Relaxed surfaces of Zn3P2S8 (P-4n2)

Miller indices refer to the conventional cell with roughly a = 7.8 Å, c = 9.1 Å. A slab's termination, or an adsorbate's site, needn't be the most stable one. Unless it was free, the lattice is the bulk crystal's, which may come from another functional.

A (111) slab (12 P, 48 S and 18 Zn atoms), relaxed in r2SCAN:
78
Lattice="11.0755 0 0 5.5377 10.653 0 0 0 26.7771" pbc="T T F"
S 4.376 7.981 6.938
S 1.582 2.687 7.01
S 7.094 2.697 6.972
S 9.82 8.038 6.981
Zn 8.645 6.409 8.023
Zn 11.299 1.273 8.109
S 4.027 4.518 8.083
Zn 14.049 6.601 8.108
S 6.806 9.846 8.116
S 12.203 9.916 8.066
S 9.648 4.453 8.385
P 8.19 3.026 8.513
P 11.092 8.315 8.55
P 5.455 8.334 8.611
P 2.757 2.919 8.668
S 4.085 1.429 9.009
S 12.088 6.621 9.132
S 6.717 6.762 9.206
S 9.405 1.412 9.261
Zn 13.747 10.099 9.746
Zn 5.499 4.829 9.86
Zn 8.385 10.388 9.925
S 12.579 3.328 10.211
S 9.814 8.533 10.232
S 7.032 3.188 10.293
S 15.39 8.539 10.264
S 9.937 5.082 11.7
S 4.237 5.175 11.8
S 7.026 10.384 11.796
S 12.557 10.508 11.787
Zn 2.757 3.32 12.137
Zn 11.049 8.769 12.209
Zn 8.272 3.594 12.267
S 9.515 1.613 12.851
S 12.326 6.922 12.851
S 6.657 7.027 12.869
S 4.042 1.638 13.04
P 2.75 0.121 13.319
P 5.597 5.4 13.389
P 10.979 5.4 13.389
P 8.287 0.026 13.458
S 15.117 9.162 13.737
S 6.657 3.772 13.908
S 12.326 3.878 13.926
S 9.515 9.186 13.927
Zn 8.272 7.205 14.51
Zn 11.049 2.031 14.568
Zn 13.832 7.48 14.64
S 1.481 0.291 14.99
S 7.026 0.415 14.981
S 4.237 5.625 14.977
S 9.937 5.718 15.078
S 4.314 2.261 16.513
S 9.814 2.266 16.545
S 7.032 7.611 16.484
S 12.579 7.471 16.566
Zn 8.385 0.412 16.852
Zn 5.499 5.971 16.917
Zn 2.671 0.7 17.031
S 9.405 9.388 17.516
S 6.717 4.037 17.571
S 12.088 4.178 17.645
S 15.16 9.37 17.768
P 13.833 7.881 18.109
P 5.455 2.466 18.166
P 11.092 2.484 18.227
P 8.19 7.774 18.264
S 9.648 6.347 18.392
S 1.127 0.883 18.711
S 6.806 0.954 18.661
Zn 2.974 4.198 18.669
S 4.027 6.282 18.694
Zn 11.299 9.526 18.668
Zn 8.645 4.39 18.754
S 4.376 2.818 19.839
S 9.82 2.761 19.796
S 7.094 8.102 19.805
S 12.657 8.113 19.767

A (110) slab (8 P, 32 S and 12 Zn atoms), relaxed in r2SCAN with the first 18 atoms held:
52
Lattice="9.1005 0 0 0 11.0755 0 0 0 24.7936" pbc="T T F"
P 2.275 0.085 11.002
Zn 0.142 2.769 11.002
Zn 4.408 2.769 11.002
P 2.275 5.453 11.002
Zn 4.692 8.307 11.002
Zn 8.958 8.307 11.002
S 3.295 6.801 12.249
S 1.255 9.812 12.249
S 3.412 1.139 12.286
S 1.138 4.399 12.286
S 7.845 1.522 12.508
S 5.805 4.016 12.508
S 7.963 7.023 12.632
S 5.688 9.59 12.632
P 6.825 8.307 13.686
Zn 0 0 13.771
Zn 4.55 5.538 13.771
P 6.825 2.769 13.856
S 7.958 7.158 7.026
S 5.693 9.455 7.026
S 8.087 1.612 7.16
S 5.563 3.926 7.16
P 6.825 2.769 8.043
P 6.825 8.307 8.274
Zn 8.535 5.773 8.669
Zn 5.116 10.84 8.669
S 5.747 7.01 9.459
S 7.904 9.603 9.459
S 1.122 1.11 9.726
S 5.85 1.586 9.656
S 7.801 3.952 9.656
S 3.428 4.428 9.726
S 1.253 6.815 9.782
S 3.298 9.799 9.782
S 5.802 1.409 14.984
S 7.849 4.128 14.984
S 5.822 7.036 15.09
S 7.828 9.577 15.09
S 1.198 6.605 15.297
S 3.353 10.008 15.297
S 1.246 1.211 15.36
S 3.304 4.327 15.36
Zn 4.06 8.073 16.136
Zn 0.49 8.54 16.136
Zn 4.203 2.41 16.17
Zn 0.347 3.128 16.17
P 2.262 5.578 16.716
P 2.289 11.035 16.716
S 3.358 1.195 17.914
S 1.192 4.342 17.914
S 3.438 6.736 17.883
S 1.112 9.877 17.883

A (212) slab (16 P, 64 S and 24 Zn atoms), relaxed in r2SCAN with the first 47 atoms held:
104
Lattice="12.0063 0 0 -5.1084 16.7502 0 0 0 26.9117" pbc="T T F"
S 4.026 4.14 11.117
P 4.752 6.111 11.14
P -1.251 5.998 11.183
S 7.311 12.118 11.279
S 1.456 12.179 11.264
S 0.958 2.026 11.615
S 6.961 2.048 11.607
Zn -0.872 12.55 11.726
Zn 1.79 4.207 11.813
Zn 7.901 4.24 11.899
S 4.216 10.65 11.95
S -1.787 10.459 12.023
P 8.279 10.792 12.443
S 3.996 0.026 12.521
S 1.308 8.915 12.493
S 7.459 8.859 12.522
P 2.276 10.679 12.485
S 10.029 0.136 12.635
S -1.467 6.857 12.99
S 4.536 6.665 13.063
Zn 5.131 8.888 13.114
Zn 7.793 0.546 13.2
Zn 1.897 0.579 13.287
S -4.39 15.235 13.254
S 1.614 15.213 13.263
S 4.891 13.573 13.735
S -1.083 13.567 13.893
P -0.357 15.538 13.916
S 1.456 4.855 14.039
P 5.647 15.425 13.958
S 7.311 4.795 14.054
S 1.852 11.475 14.383
S 7.856 11.453 14.391
Zn -0.872 5.226 14.501
Zn -3.319 13.634 14.588
S 4.216 3.327 14.725
Zn 2.792 13.667 14.675
S 10.219 3.135 14.798
P 8.279 3.469 15.218
S 7.459 1.536 15.297
S 1.308 1.591 15.268
P 2.276 3.356 15.261
S -1.112 9.453 15.296
S 4.92 9.563 15.41
S -0.572 16.092 15.838
S 5.431 16.284 15.766
Zn 5.131 1.565 15.889
S -1.799 14.668 6.93
S 4.239 14.746 6.886
S 0.974 13.177 7.666
S 6.988 13.15 7.68
S 4.23 11.502 8.117
Zn -3.689 15.041 8.125
Zn 2.382 15.105 8.14
S -1.768 11.43 8.182
P 4.969 13.41 8.249
P -1.044 13.339 8.287
S 0.617 2.755 8.355
S 6.615 2.761 8.399
S 9.359 1.258 9.133
Zn 2.352 12.103 9.216
S 3.315 0.91 9.29
Zn -3.627 12.081 9.325
Zn 4.604 2.714 9.417
P 1.377 1.515 9.611
S 1.306 16.324 9.635
P 7.421 1.369 9.655
S 3.97 7.345 9.732
S -4.595 16.294 9.714
S -1.945 7.352 9.787
S 4.537 14.02 10.145
S -1.456 14.125 10.124
S 0.732 5.76 10.438
S 6.711 5.77 10.434
Zn 5.127 16.278 10.37
Zn 8.127 7.52 10.875
Zn 2.065 7.559 10.937
S 10.012 4.134 10.98
S 1.614 7.982 16.055
S 7.608 8.054 16.058
Zn 2.783 10.079 16.122
Zn 8.86 10.1 16.213
S 4.989 6.236 16.313
Zn 2.796 6.141 16.73
S -1.069 6.225 16.684
Zn 8.612 6.193 16.73
P -0.375 8.217 16.712
S -3.694 14.316 16.741
P 5.596 8.125 16.83
S 2.193 14.264 16.751
Zn 6.029 14.315 16.892
S 1.945 4.081 17.146
S 7.938 4.086 17.146
S -0.973 12.942 17.606
S 5.03 12.571 17.771
S 2.299 11.032 18.116
Zn 0.013 11.054 18.131
S 8.158 11.087 18.077
P 3.073 13.103 18.204
P -2.94 12.917 18.275
S 5.307 8.723 18.622
S -0.633 8.856 18.591
S -3.329 13.711 19.979
S 2.669 13.789 19.95

A (210) slab (12 P, 48 S and 18 Zn atoms), relaxed in r2SCAN with the first 33 atoms held:
78
Lattice="9.1005 0 0 0 17.5119 0 0 0 25.8709" pbc="T T F"
S 5.805 16.805 11.118
Zn 0 3.502 11.19
S 1.138 8.145 11.172
Zn 4.692 12.258 11.19
Zn 8.958 12.258 11.19
S 1.138 16.371 11.207
S 5.805 7.711 11.261
S 7.845 1.659 11.907
S 3.295 10.436 11.896
P 6.825 6.102 12.146
P 2.275 14.966 12.092
S 3.412 1.953 12.238
S 7.963 10.525 12.33
S 5.688 4.551 12.739
S 1.255 13.292 12.848
Zn 0.142 0 12.941
Zn 4.408 0 12.941
Zn 4.55 8.756 12.941
S 1.255 4.22 13.033
S 5.688 12.961 13.142
S 7.963 6.987 13.551
S 3.412 15.559 13.643
P 6.825 11.41 13.736
P 2.275 2.546 13.789
S 3.295 7.076 13.985
S 7.845 15.853 13.975
S 5.805 9.8 14.621
S 1.138 1.141 14.674
Zn 4.692 5.254 14.692
Zn 8.958 5.254 14.692
S 1.138 9.366 14.71
Zn 0 14.009 14.692
S 5.805 0.707 14.763
S 7.967 12.259 7.064
S 1.236 6.016 7.719
S 5.687 14.479 7.696
S 7.696 8.236 7.913
Zn 8.287 10.301 8.145
P 6.841 13.03 8.569
S 3.384 8.942 8.756
S 8.138 0.096 8.856
P 1.932 4.658 8.897
S 1.047 2.915 9.162
S 5.76 11.449 9.331
S 5.633 2.3 9.515
Zn 8.925 7.334 9.463
S 1.128 11.161 9.481
Zn 5.097 15.328 9.656
Zn 4.03 7.095 9.854
S 3.546 4.914 10.044
P 6.873 0.912 10.077
S 7.899 13.951 10.073
P 2.215 9.608 10.275
S 7.838 5.375 10.489
S 3.285 14.054 10.489
S 3.278 3.399 15.432
S 7.812 12.183 15.45
P 2.205 7.862 15.631
P 6.935 16.674 15.648
S 3.36 12.62 15.734
S 8.066 3.452 15.89
Zn 3.976 10.477 15.926
Zn 0.495 10.885 16.186
Zn 4.372 1.545 16.401
S 1.131 6.345 16.41
S 5.886 15.106 16.396
S 5.778 5.908 16.676
S 0.919 14.644 16.73
Zn 1.281 17.01 16.695
P 6.514 4.093 16.905
S 8.131 0.028 17.048
S 3.405 8.612 17.102
P 2.288 13.168 17.397
Zn 4.164 15.785 17.647
S 3.118 0.237 17.794
S 5.641 2.814 18.1
S 1.209 11.641 18.195
S 3.374 14.003 18.878
